Relaxed structures from a DFT study of the bcc Mo(110) / 4 atomic planes of rock-salt TiN(001) / bcc Mo(110) junction

They can include metastable forms and reference structures, such as a clean host or a free molecule. Learned potentials proposed many of the starting structures, and made any amorphous part.

The stack (Mo68N20Ti20), relaxed in r2SCAN under constraints:
108
Lattice="4.344 0 0 -2.172 10.8041 0 0 0 42" pbc="T T F"
Mo 2.172 0 6.5
Mo 0 1.543 6.5
Mo 2.172 3.087 6.5
Mo 0 4.63 6.5
Mo 2.172 6.174 6.5
Mo 0 7.717 6.5
Mo 2.172 9.261 6.5
Mo 0 0 8.774
Mo 2.172 1.543 8.774
Mo 0 3.087 8.774
Mo 2.172 4.63 8.774
Mo 0 6.174 8.774
Mo 2.172 7.717 8.774
Mo 0 9.261 8.774
Mo 0 1.544 11.002
Mo 2.172 3.103 11.005
Mo 0 10.788 11.009
Mo 0 4.64 11.065
Mo 2.172 6.184 11.084
Mo 0 7.708 11.087
Mo 2.172 9.252 11.066
Mo 2.172 1.542 13.17
Mo 0.001 0 13.278
Mo -0.001 3.085 13.271
Mo 2.171 4.638 13.327
Mo 0.001 9.254 13.33
Mo 0.001 6.165 13.398
Mo 2.171 7.727 13.401
Mo 2.17 0.265 15.403
Mo 2.174 2.809 15.384
Mo 0.001 4.345 15.616
Mo 2.172 9.542 15.628
Mo 2.174 6.116 15.702
Mo -0.001 7.782 15.706
N 2.172 1.53 17.351
Ti 0 1.502 17.485
N 0.001 3.801 17.672
Ti 2.173 3.835 17.721
N 2.171 10.087 17.71
Ti 0.001 5.924 17.849
N 2.173 5.912 17.813
N 0 7.983 17.839
Ti -0.001 10.045 17.75
Ti 2.172 7.978 17.859
N 0 1.528 19.622
Ti 2.172 1.524 19.617
Ti 0 3.67 19.711
N 2.172 3.685 19.746
N 0 10.18 19.803
Ti 2.172 10.177 19.769
N 0 5.87 19.887
Ti 2.172 5.884 19.871
Ti 0 8.027 19.902
N 2.172 8.022 19.923
Ti 0 1.522 21.782
N 2.172 1.528 21.76
N 0 3.68 21.796
Ti 2.172 3.665 21.812
N 2.172 5.864 21.937
Ti 0.001 10.177 21.914
N 2.172 10.174 21.88
Ti 0 5.88 21.971
N 0 8.022 22.061
Ti 2.172 8.026 22.066
N 0 1.567 23.844
Ti 2.173 1.571 23.824
Ti -0.001 3.625 23.834
N 2.172 3.638 23.87
Ti 2.173 10.308 23.933
N -0.001 5.748 24.011
Ti 2.172 5.714 23.962
N 0.001 10.267 23.974
Ti 0 8.047 24.198
N 2.172 8.019 24.332
Mo 0.001 1.768 25.977
Mo 2.171 3.433 25.981
Mo 2.173 0.008 26.055
Mo 0 5.205 26.067
Mo 2.17 6.741 26.299
Mo 2.174 9.285 26.28
Mo 2.173 1.822 28.282
Mo -0.001 3.385 28.285
Mo 0 0.296 28.353
Mo 2.173 4.912 28.356
Mo 0.001 6.465 28.412
Mo -0.001 9.55 28.405
Mo 2.172 8.008 28.513
Mo 2.172 0.297 30.617
Mo 0.001 1.841 30.596
Mo 2.172 3.366 30.599
Mo 0 4.91 30.618
Mo 2.172 6.447 30.678
Mo 0 8.006 30.681
Mo 2.172 9.566 30.674
Mo 0 0.289 32.909
Mo 2.172 1.833 32.909
Mo 0 3.376 32.909
Mo 2.172 4.92 32.909
Mo 0 6.463 32.909
Mo 2.172 8.006 32.909
Mo 0 9.55 32.909
Mo 2.172 0.289 35.183
Mo 0 1.833 35.183
Mo 2.172 3.376 35.183
Mo 0 4.92 35.183
Mo 2.172 6.463 35.183
Mo 0 8.006 35.183
Mo 2.172 9.55 35.183

The stack (Mo68N20Ti20), relaxed in r2SCAN under constraints:
108
Lattice="4.344 0 0 -2.172 10.8041 0 0 0 42" pbc="T T F"
Mo 2.172 0 6.5
Mo 0 1.543 6.5
Mo 2.172 3.087 6.5
Mo 0 4.63 6.5
Mo 2.172 6.174 6.5
Mo 0 7.717 6.5
Mo 2.172 9.261 6.5
Mo 0 0 8.774
Mo 2.172 1.543 8.774
Mo 0 3.087 8.774
Mo 2.172 4.63 8.774
Mo 0 6.174 8.774
Mo 2.172 7.717 8.774
Mo 0 9.261 8.774
Mo 2.172 3.071 11.01
Mo 0 4.629 11.002
Mo 2.172 6.19 11.004
Mo 0 1.535 11.068
Mo 0 7.726 11.064
Mo 2.173 9.271 11.084
Mo 0 10.796 11.085
Mo 2.172 4.627 13.169
Mo 2.173 1.538 13.332
Mo 0.001 3.088 13.281
Mo -0.001 6.171 13.27
Mo 2.172 7.723 13.326
Mo -0.001 0.011 13.398
Mo 0.001 9.252 13.398
Mo 2.17 3.351 15.417
Mo 2.175 5.887 15.381
Mo -0.001 1.834 15.633
Mo 0.001 7.418 15.61
Mo 2.171 0.074 15.7
Mo 2.174 9.202 15.694
N 2.172 4.61 17.383
Ti 0 4.574 17.496
N -0.001 2.381 17.738
N 0.001 6.868 17.672
Ti 2.173 6.899 17.72
N 2.172 0.269 17.821
Ti 2.172 2.344 17.759
Ti 0.001 9.004 17.825
N 2.173 8.994 17.783
Ti 0 0.271 17.852
N 0 4.603 19.677
Ti 2.172 4.593 19.656
Ti 0 6.717 19.711
Ti 0 2.487 19.791
N 2.172 2.472 19.846
N 2.173 6.751 19.751
N 0 8.942 19.837
Ti 2.172 8.938 19.826
N 0 0.317 19.896
Ti 2.172 0.346 19.88
N 0 6.749 21.803
Ti 2.172 6.72 21.819
N 2.172 0.315 21.948
Ti 0.001 4.579 21.908
N 2.172 4.594 21.853
Ti 0 8.932 21.874
N 2.172 8.928 21.862
Ti 0 0.349 21.988
N 0 2.464 22.022
Ti 2.172 2.473 22.043
Ti 0 6.795 23.848
Ti 2.173 4.722 23.941
N 2.172 6.797 23.878
N 0 8.876 23.916
Ti 2.171 8.866 23.874
N -0.001 0.198 24.027
Ti 2.172 0.167 23.979
N 0.001 4.685 23.961
Ti 0 2.492 24.203
N 2.172 2.457 24.316
Mo 2.173 6.992 25.999
Mo -0.002 8.668 26.005
Mo 0.001 5.232 26.066
Mo 2.171 10.453 26.089
Mo 2.169 1.179 26.318
Mo 2.175 3.715 26.282
Mo 0.001 7.055 28.301
Mo 2.171 8.618 28.301
Mo 0.001 0.895 28.429
Mo -0.001 3.978 28.418
Mo 2.172 5.528 28.367
Mo 0.001 10.148 28.373
Mo 2.172 2.439 28.53
Mo 0 5.531 30.631
Mo 2.173 7.074 30.614
Mo 0 8.599 30.615
Mo 2.172 10.144 30.635
Mo 2.172 0.877 30.695
Mo 0 2.437 30.697
Mo 2.172 3.996 30.689
Mo 0 0.892 32.925
Mo 2.172 2.436 32.925
Mo 0 3.979 32.925
Mo 2.172 5.523 32.925
Mo 0 7.066 32.925
Mo 2.172 8.61 32.925
Mo 0 10.153 32.925
Mo 2.172 0.892 35.199
Mo 0 2.436 35.199
Mo 2.172 3.979 35.199
Mo 0 5.523 35.199
Mo 2.172 7.066 35.199
Mo 0 8.61 35.199
Mo 2.172 10.153 35.199

The stack (Mo67N20Ti20), relaxed in r2SCAN under constraints:
107
Lattice="4.344 0 0 -2.172 10.8041 0 0 0 42" pbc="T T F"
Mo 2.172 0 6.5
Mo 0 1.543 6.5
Mo 2.172 3.087 6.5
Mo 0 4.63 6.5
Mo 2.172 6.174 6.5
Mo 0 7.717 6.5
Mo 2.172 9.261 6.5
Mo 0 0 8.774
Mo 2.172 1.543 8.774
Mo 0 3.087 8.774
Mo 2.172 4.63 8.774
Mo 0 6.174 8.774
Mo 2.172 7.717 8.774
Mo 0 9.261 8.774
Mo 0 4.614 11.006
Mo 2.172 6.174 11.002
Mo 0 7.734 11.006
Mo 2.172 0.01 11.084
Mo 0 1.534 11.084
Mo 2.172 3.078 11.065
Mo 2.172 9.27 11.065
Mo 0 6.174 13.168
Mo 0 3.079 13.328
Mo 2.173 4.63 13.273
Mo 2.171 7.718 13.273
Mo 0 9.269 13.328
Mo 2.171 1.552 13.397
Mo 2.173 10.796 13.397
Mo -0.003 4.902 15.392
Mo 0.003 7.446 15.392
Mo 2.171 3.367 15.621
Mo 2.173 8.98 15.621
Mo -0.001 1.602 15.701
Mo 0.001 10.746 15.701
N 0 6.174 17.349
Ti 2.172 6.174 17.48
Ti -0.001 3.873 17.73
N 2.171 3.913 17.685
N 2.173 8.435 17.685
Ti 0.001 8.475 17.73
N 0 1.807 17.83
N 0 10.541 17.83
Ti 2.171 1.795 17.852
Ti 2.173 10.553 17.852
Ti 0 6.174 19.605
N 2.172 6.174 19.615
Ti 2.172 4.021 19.731
Ti 2.173 8.327 19.731
N 0 4.019 19.768
N 0 8.329 19.768
Ti 0 1.841 19.901
N 2.172 1.85 19.899
Ti 0 10.507 19.901
N 2.172 10.498 19.899
N 2.172 4.016 21.831
N 0 6.174 21.751
Ti 2.172 6.174 21.778
N 2.172 8.332 21.831
Ti 0 4.027 21.858
Ti 0 8.32 21.858
N 0 1.85 22.004
Ti 2.172 1.86 22.011
N 0 10.498 22.004
Ti 2.172 10.488 22.011
Ti 0 6.174 23.82
N 2.172 6.174 23.824
N 0 4.073 23.884
Ti 2.172 4.095 23.882
N 0 8.275 23.884
Ti 2.172 8.253 23.882
Ti 0 1.897 24.055
Ti 0 10.45 24.055
N 2.172 1.887 24.162
N 2.172 10.461 24.162
Mo 2.172 6.174 25.927
Mo 0 4.367 25.966
Mo 0 7.981 25.966
Mo 2.175 2.726 26.088
Mo 2.17 9.622 26.088
Mo 0 3.037 28.25
Mo 2.173 4.619 28.217
Mo 0 6.174 28.178
Mo 2.172 7.729 28.217
Mo 0 9.311 28.25
Mo -0.001 0.007 28.325
Mo 2.173 1.537 28.325
Mo 0 1.55 30.55
Mo 2.172 3.1 30.524
Mo 0 4.635 30.489
Mo 2.172 6.174 30.479
Mo 0 7.713 30.489
Mo 2.172 9.249 30.523
Mo 0 10.799 30.55
Mo 0 0 32.783
Mo 2.172 1.544 32.783
Mo 0 3.087 32.783
Mo 2.172 4.631 32.783
Mo 0 6.174 32.783
Mo 2.172 7.718 32.783
Mo 0 9.261 32.783
Mo 2.172 0 35.057
Mo 0 1.544 35.057
Mo 2.172 3.087 35.057
Mo 0 4.631 35.057
Mo 2.172 6.174 35.057
Mo 0 7.718 35.057
Mo 2.172 9.261 35.057

The stack (Mo67N20Ti20), relaxed in r2SCAN under constraints:
107
Lattice="4.344 0 0 -2.172 10.8041 0 0 0 42" pbc="T T F"
Mo 2.172 0 6.5
Mo 0 1.543 6.5
Mo 2.172 3.087 6.5
Mo 0 4.63 6.5
Mo 2.172 6.174 6.5
Mo 0 7.717 6.5
Mo 2.172 9.261 6.5
Mo 0 0 8.774
Mo 2.172 1.543 8.774
Mo 0 3.087 8.774
Mo 2.172 4.63 8.774
Mo 0 6.174 8.774
Mo 2.172 7.717 8.774
Mo 0 9.261 8.774
Mo 2.172 3.076 11.034
Mo 0 4.625 11.007
Mo 2.172 6.179 11.007
Mo 0 7.728 11.034
Mo 2.172 0 11.079
Mo 0 1.54 11.068
Mo 2.172 9.265 11.068
Mo 2.171 4.638 13.233
Mo 0.001 6.166 13.234
Mo 2.172 1.555 13.34
Mo 0 3.138 13.307
Mo 2.172 7.666 13.307
Mo 0 9.249 13.34
Mo 0 0 13.379
Mo 2.169 3.448 15.468
Mo 0.003 7.357 15.468
Mo 2.172 0 15.629
Mo 0 1.808 15.59
Mo 2.172 8.997 15.59
N 2.172 4.288 17.394
N 0 6.517 17.394
Ti 0 4.277 17.502
Ti 2.172 6.528 17.502
Ti 0 0 17.737
N 2.172 0 17.732
N 0 2.101 17.672
Ti 2.172 2.079 17.674
Ti 0 8.726 17.674
N 2.172 8.703 17.672
Ti 2.172 4.315 19.546
Ti 0 6.49 19.546
N 0 4.324 19.553
N 2.172 6.481 19.553
Ti 0 2.147 19.699
N 2.172 2.158 19.726
N 0 8.647 19.726
Ti 2.172 8.658 19.699
N 0 0 19.805
Ti 2.172 0 19.779
Ti 0 4.333 21.657
N 2.172 4.324 21.657
N 0 6.481 21.657
Ti 2.172 6.471 21.657
N 0 2.156 21.789
Ti 2.173 2.153 21.826
N 2.172 8.649 21.789
Ti -0.001 8.651 21.826
N 2.172 0 21.941
Ti 0 0 21.952
N 0 4.367 23.727
Ti 2.173 4.38 23.706
Ti -0.001 6.425 23.706
N 2.172 6.438 23.727
Ti 0.001 2.302 23.828
Ti 2.171 8.503 23.828
N 2.173 2.261 23.872
N -0.001 8.544 23.872
Ti 2.172 0 24.077
N 0 0 24.209
Mo 2.173 2.806 25.937
Mo 0.001 4.572 25.857
Mo 2.171 6.233 25.857
Mo -0.001 7.999 25.937
Mo 0.003 1.272 26.166
Mo 2.169 9.533 26.166
Mo 0 3.095 28.23
Mo 2.173 4.622 28.162
Mo -0.001 6.183 28.162
Mo 2.172 7.711 28.23
Mo 2.171 1.543 28.285
Mo 0.001 9.262 28.285
Mo 0 0.001 28.39
Mo 2.172 3.096 30.494
Mo 0 4.64 30.475
Mo 2.172 6.165 30.475
Mo 0 7.709 30.494
Mo 2.172 0.001 30.558
Mo 0 1.56 30.553
Mo 2.172 9.245 30.553
Mo 0 0.001 32.786
Mo 2.172 1.544 32.786
Mo 0 3.088 32.786
Mo 2.172 4.631 32.786
Mo 0 6.174 32.786
Mo 2.172 7.718 32.786
Mo 0 9.261 32.786
Mo 2.172 0.001 35.06
Mo 0 1.544 35.06
Mo 2.172 3.088 35.06
Mo 0 4.631 35.06
Mo 2.172 6.174 35.06
Mo 0 7.718 35.06
Mo 2.172 9.261 35.06

The stack (Mo69N20Ti20), relaxed in r2SCAN under constraints:
109
Lattice="4.344 0 0 -2.172 10.8041 0 0 0 42" pbc="T T F"
Mo 2.172 0 6.5
Mo 0 1.543 6.5
Mo 2.172 3.087 6.5
Mo 0 4.63 6.5
Mo 2.172 6.174 6.5
Mo 0 7.717 6.5
Mo 2.172 9.261 6.5
Mo 0 0 8.774
Mo 2.172 1.543 8.774
Mo 0 3.087 8.774
Mo 2.172 4.63 8.774
Mo 0 6.174 8.774
Mo 2.172 7.717 8.774
Mo 0 9.261 8.774
Mo -0.001 1.556 10.985
Mo 2.172 3.12 11.047
Mo 2.172 9.228 11.047
Mo 0.001 10.792 10.985
Mo 0 4.654 11.086
Mo 2.172 6.174 11.114
Mo 0 7.694 11.086
Mo 2.171 1.573 13.158
Mo 2.173 10.774 13.158
Mo 0 3.127 13.306
Mo 0 9.221 13.306
Mo 2.171 4.642 13.437
Mo 2.173 7.706 13.436
Mo 0 6.174 13.481
Mo 2.172 0.045 15.242
Mo 0 1.498 15.243
Mo 2.172 2.869 15.672
Mo 2.172 9.479 15.671
Mo 0.001 4.5 15.806
Mo 2.172 6.174 15.837
Mo -0.001 7.849 15.806
Ti 0 2.093 17.818
N 2.172 2.054 17.787
Ti 0 10.256 17.818
N 2.172 10.295 17.787
N 0 4.12 17.952
Ti 2.173 4.164 18
Ti 0 6.175 18.033
N 2.172 6.175 18.028
N 0 8.23 17.952
Ti 2.171 8.186 18
Ti 2.172 1.851 19.841
Ti 2.172 10.499 19.841
N 0 1.853 19.891
N 0 10.496 19.89
Ti 0 4.042 20.044
Ti 0 8.308 20.044
N 2.172 4.029 20.053
N 0 6.175 20.118
Ti 2.172 6.175 20.122
N 2.172 8.32 20.053
Ti 0 1.841 21.995
N 2.172 1.85 21.973
Ti 0 10.509 21.995
N 2.172 10.499 21.973
N 0 4.021 22.113
Ti 2.172 4.027 22.149
N 0 8.329 22.113
Ti 2.173 8.322 22.149
Ti 0 6.175 22.269
N 2.172 6.175 22.265
Ti 2.171 1.798 24.029
Ti 2.173 10.551 24.029
N 0 1.807 24.06
Ti -0.001 3.87 24.147
Ti 0.001 8.479 24.147
N 0 10.543 24.06
N 2.171 3.913 24.2
N 2.173 8.436 24.2
Ti 2.172 6.175 24.387
N 0 6.175 24.544
Mo -0.001 1.603 26.185
Mo 0.002 10.746 26.185
Mo 2.171 3.369 26.264
Mo 2.173 8.981 26.264
Mo -0.003 4.901 26.493
Mo 0.003 7.449 26.493
Mo 2.171 1.554 28.488
Mo 2.173 10.795 28.488
Mo 0.001 3.081 28.557
Mo 2.173 4.632 28.611
Mo 2.171 7.717 28.611
Mo -0.001 9.269 28.557
Mo 0 6.175 28.713
Mo 2.172 0.01 30.801
Mo 0 1.535 30.801
Mo 2.172 3.08 30.821
Mo 2.172 9.27 30.821
Mo 0 4.616 30.879
Mo 2.172 6.175 30.883
Mo 0 7.734 30.879
Mo 0 0.001 33.112
Mo 2.172 1.545 33.112
Mo 0 3.088 33.112
Mo 2.172 4.631 33.112
Mo 0 6.175 33.112
Mo 2.172 7.718 33.112
Mo 0 9.262 33.112
Mo 2.172 0.001 35.386
Mo 0 1.545 35.386
Mo 2.172 3.088 35.386
Mo 0 4.631 35.386
Mo 2.172 6.175 35.386
Mo 0 7.718 35.386
Mo 2.172 9.262 35.386

The stack (Mo66N20Ti20), relaxed in r2SCAN under constraints:
106
Lattice="4.344 0 0 -2.172 10.8041 0 0 0 42" pbc="T T F"
Mo 0.003 1.514 6.5
Mo 2.175 3.057 6.5
Mo 0.003 4.601 6.5
Mo 2.175 6.144 6.5
Mo 0.003 7.687 6.5
Mo 2.175 9.231 6.5
Mo 0.003 10.774 6.5
Mo 2.175 1.514 8.774
Mo 0.003 3.057 8.774
Mo 2.175 4.601 8.774
Mo 0.003 6.144 8.774
Mo 2.175 7.687 8.774
Mo 0.003 9.231 8.774
Mo 2.175 10.774 8.774
Mo 0.003 1.508 11.009
Mo 2.175 3.062 11.005
Mo 0.003 4.613 11.031
Mo 0.003 10.763 11.035
Mo 2.175 6.149 11.067
Mo 0.003 7.688 11.076
Mo 2.175 9.227 11.068
Mo 2.174 1.521 13.235
Mo 0.004 3.05 13.226
Mo 0.003 0.022 13.311
Mo 2.175 4.549 13.302
Mo 0.004 6.133 13.338
Mo 0.003 9.242 13.339
Mo 2.175 7.689 13.374
Mo 2.173 0.326 15.477
Mo 0.006 4.227 15.461
Mo 2.175 5.879 15.582
Mo 0.003 7.694 15.622
Mo 2.175 9.495 15.591
N 2.175 1.161 17.408
N 0.003 3.388 17.39
Ti 0.003 1.138 17.509
Ti 2.176 3.388 17.494
Ti 0.003 5.605 17.654
N 2.176 5.582 17.651
N 0.003 7.687 17.727
Ti 2.175 7.694 17.731
Ti 0.003 9.763 17.679
N 2.175 9.789 17.692
N 2.175 3.348 19.547
Ti 0.003 3.351 19.533
N 0.004 1.193 19.575
Ti 2.175 1.177 19.559
N 0.003 5.516 19.692
Ti 2.176 5.524 19.666
N 0.003 9.844 19.742
Ti 2.175 9.836 19.731
Ti 0.003 7.7 19.782
N 2.175 7.684 19.785
N 0.003 3.348 21.65
Ti 0.003 1.197 21.704
N 2.175 1.188 21.693
Ti 2.175 3.333 21.653
N 2.175 5.517 21.743
Ti 0.003 5.508 21.769
N 0.003 7.685 21.889
Ti 2.175 7.681 21.902
N 2.175 9.839 21.861
Ti 0.003 9.855 21.876
N 0.003 1.244 23.743
Ti 0.003 3.338 23.705
N 2.175 3.346 23.709
Ti 2.175 1.269 23.756
Ti 2.175 5.427 23.782
N 0.003 5.451 23.785
Ti 0.003 7.644 23.941
Ti 2.176 9.894 23.927
N 2.175 7.644 24.046
N 0.004 9.871 24.027
Mo 0.003 1.537 25.844
Mo 2.175 3.338 25.813
Mo 0.003 5.153 25.853
Mo 2.173 6.805 25.975
Mo 0.006 10.706 25.958
Mo 0.003 0.206 28.126
Mo 2.176 1.79 28.098
Mo 0.003 3.343 28.063
Mo 2.175 4.899 28.099
Mo 0.004 6.483 28.135
Mo 2.174 7.982 28.211
Mo 0.004 9.511 28.202
Mo 2.176 0.27 30.403
Mo 0.004 1.805 30.369
Mo 2.175 3.344 30.362
Mo 0.003 4.883 30.37
Mo 2.175 6.419 30.407
Mo 0.004 7.97 30.433
Mo 2.175 9.525 30.429
Mo 0.003 0.258 32.664
Mo 2.175 1.801 32.664
Mo 0.003 3.345 32.664
Mo 2.175 4.888 32.664
Mo 0.003 6.432 32.664
Mo 2.175 7.975 32.664
Mo 0.003 9.519 32.664
Mo 2.175 0.258 34.938
Mo 0.003 1.801 34.938
Mo 2.175 3.345 34.938
Mo 0.003 4.888 34.938
Mo 2.175 6.432 34.938
Mo 0.003 7.975 34.938
Mo 2.175 9.519 34.938

The stack (Mo70N20Ti20), relaxed in r2SCAN under constraints:
110
Lattice="4.344 0 0 -2.172 10.8041 0 0 0 42" pbc="T T F"
Mo 2.172 0 6.5
Mo 0 1.543 6.5
Mo 2.172 3.087 6.5
Mo 0 4.63 6.5
Mo 2.172 6.174 6.5
Mo 0 7.717 6.5
Mo 2.172 9.261 6.5
Mo 0 0 8.774
Mo 2.172 1.543 8.774
Mo 0 3.087 8.774
Mo 2.172 4.63 8.774
Mo 0 6.174 8.774
Mo 2.172 7.717 8.774
Mo 0 9.261 8.774
Mo 0 1.555 10.983
Mo 2.172 3.119 11.043
Mo 2.172 9.227 11.048
Mo 0.001 10.79 10.985
Mo 0 4.653 11.084
Mo 2.172 6.175 11.113
Mo 0.001 7.694 11.087
Mo 2.172 1.571 13.156
Mo 2.173 10.771 13.159
Mo 0.001 3.127 13.295
Mo 0 9.222 13.312
Mo 2.172 4.641 13.434
Mo 2.173 7.706 13.44
Mo 0.001 6.175 13.479
Mo 0 1.496 15.23
Mo 2.173 0.043 15.254
Mo 2.172 2.864 15.651
Mo 2.172 9.479 15.689
Mo 0.002 4.49 15.798
Mo 2.173 6.172 15.83
Mo -0.001 7.845 15.805
N 2.173 2.025 17.779
Ti 0.001 2.062 17.815
Ti 0.001 10.236 17.839
N 2.172 10.279 17.805
N 0.001 4.102 17.926
Ti 2.173 4.144 17.987
Ti 0.001 6.164 18.032
N 2.173 6.161 18.011
N 0.001 8.216 17.965
Ti 2.172 8.175 18.007
Ti 2.173 1.819 19.837
N 0.001 1.825 19.888
N 0.001 10.474 19.918
Ti 2.173 10.47 19.862
Ti 0.001 4.008 20.009
N 2.173 4.004 20.022
N 0.001 6.159 20.108
Ti 2.173 6.172 20.105
Ti 0.001 8.3 20.063
N 2.173 8.309 20.078
Ti 0.001 1.814 21.983
N 2.173 1.827 21.979
Ti 0 10.49 22.024
N 2.173 10.481 22.009
N 0.001 3.982 22.066
Ti 2.173 3.978 22.078
N 2.173 6.161 22.199
N 0.001 8.316 22.169
Ti 2.173 8.32 22.225
Ti 0.001 6.167 22.25
N 0.001 1.825 24.076
Ti 2.172 1.822 24.055
Ti 0 3.842 24.1
N 0 10.574 24.122
Ti 2.173 10.615 24.08
N 2.173 3.884 24.161
Ti 0.001 8.554 24.248
Ti 2.173 5.924 24.272
N 0.001 5.96 24.308
N 2.173 8.511 24.283
Mo 2.174 0.141 26.282
Mo 0.001 1.813 26.257
Mo 2.171 3.496 26.289
Mo 0.001 5.122 26.436
Mo 2.173 9.311 26.398
Mo 0.001 7.943 26.832
Mo 2.173 6.489 26.856
Mo 0 0.279 28.648
Mo 2.173 1.811 28.609
Mo 0.002 3.344 28.654
Mo 2.173 4.859 28.793
Mo 0.001 9.568 28.776
Mo 0.002 6.415 28.932
Mo 2.172 8.019 28.928
Mo 2.172 0.292 31.002
Mo 0 1.811 30.976
Mo 2.173 3.333 31.005
Mo 0 4.867 31.045
Mo 2.172 9.563 31.041
Mo 2.173 6.431 31.106
Mo 0 8 31.104
Mo 0 0.269 33.315
Mo 2.172 1.812 33.315
Mo 0 3.356 33.315
Mo 2.172 4.899 33.315
Mo 0 6.442 33.315
Mo 2.172 7.986 33.315
Mo 0 9.529 33.315
Mo 2.172 0.269 35.589
Mo 0 1.812 35.589
Mo 2.172 3.356 35.589
Mo 0 4.899 35.589
Mo 2.172 6.442 35.589
Mo 0 7.986 35.589
Mo 2.172 9.529 35.589

One of the parted halves (Mo34N20Ti20), relaxed in r2SCAN with the first 14 atoms held:
74
Lattice="4.344 0 0 -2.172 10.8041 0 0 0 42" pbc="T T F"
Mo 2.172 0 6.5
Mo 0 1.543 6.5
Mo 2.172 3.087 6.5
Mo 0 4.63 6.5
Mo 2.172 6.174 6.5
Mo 0 7.717 6.5
Mo 2.172 9.261 6.5
Mo 0 0 8.774
Mo 2.172 1.543 8.774
Mo 0 3.087 8.774
Mo 2.172 4.63 8.774
Mo 0 6.174 8.774
Mo 2.172 7.717 8.774
Mo 0 9.261 8.774
Mo 0 1.544 11.006
Mo 2.172 3.105 11.009
Mo 0 10.787 11.009
Mo 0 4.64 11.066
Mo 2.172 6.184 11.086
Mo -0.001 7.708 11.086
Mo 2.172 9.252 11.066
Mo 2.172 1.545 13.172
Mo 0.001 0.003 13.275
Mo -0.002 3.087 13.275
Mo 2.172 4.64 13.33
Mo 0 9.254 13.329
Mo 0 6.164 13.399
Mo 2.171 7.73 13.399
Mo 2.171 0.277 15.399
Mo 2.173 2.813 15.4
Mo 0 4.331 15.629
Mo 2.171 9.565 15.628
Mo 2.173 6.112 15.7
Mo -0.001 7.785 15.7
Ti 0 1.546 17.44
N 2.172 1.546 17.389
N 0.001 3.792 17.718
Ti 2.173 3.837 17.736
Ti -0.001 10.062 17.736
N 2.171 10.107 17.719
Ti 0 5.917 17.839
N 2.172 5.91 17.822
N -0.001 7.99 17.823
Ti 2.171 7.982 17.839
N 0 1.547 19.651
Ti 2.172 1.548 19.694
Ti 0.001 3.667 19.787
N 2.172 3.693 19.78
N -0.001 10.207 19.781
Ti 2.171 10.232 19.788
N 0 5.868 19.869
Ti 2.172 5.865 19.893
Ti 0 8.035 19.893
N 2.172 8.031 19.869
N 2.172 1.548 21.848
Ti 0 1.548 21.871
N 0 3.697 21.891
Ti 2.172 3.688 21.885
Ti 0 5.856 21.947
Ti 2.172 8.045 21.947
Ti 0 10.212 21.885
N 2.172 10.203 21.891
N 2.172 5.862 21.962
N 0 8.039 21.962
Ti 2.172 1.549 23.844
Ti -0.001 3.679 23.872
Ti 2.172 5.855 23.918
Ti -0.001 8.044 23.918
Ti 2.172 10.221 23.873
N 0 1.548 24.004
N 2.172 3.691 24.023
N -0.001 10.21 24.023
N -0.001 5.859 24.071
N 2.172 8.041 24.071

One of the parted halves (Mo35), relaxed in r2SCAN with the first 14 atoms held:
35
Lattice="4.344 0 0 -2.172 10.8041 0 0 0 42" pbc="T T F"
Mo 0 0.289 32.909
Mo 2.172 1.833 32.909
Mo 0 3.376 32.909
Mo 2.172 4.92 32.909
Mo 0 6.463 32.909
Mo 2.172 8.006 32.909
Mo 0 9.55 32.909
Mo 2.172 0.289 35.183
Mo 0 1.833 35.183
Mo 2.172 3.376 35.183
Mo 0 4.92 35.183
Mo 2.172 6.463 35.183
Mo 0 8.006 35.183
Mo 2.172 9.55 35.183
Mo 2.173 0.292 26.178
Mo 0.001 1.836 26.177
Mo 2.173 3.38 26.178
Mo 0.001 4.923 26.177
Mo 2.173 6.466 26.178
Mo 0.002 8.01 26.178
Mo 2.173 9.553 26.177
Mo 0.001 0.291 28.367
Mo 2.173 1.834 28.367
Mo 0.001 3.378 28.367
Mo 2.173 4.921 28.367
Mo 0.001 6.465 28.367
Mo 2.173 8.008 28.367
Mo 0.001 9.552 28.367
Mo 2.173 0.29 30.639
Mo 0.001 1.834 30.639
Mo 2.173 3.377 30.639
Mo 0.001 4.921 30.639
Mo 2.173 6.464 30.639
Mo 0.001 8.008 30.639
Mo 2.173 9.551 30.639
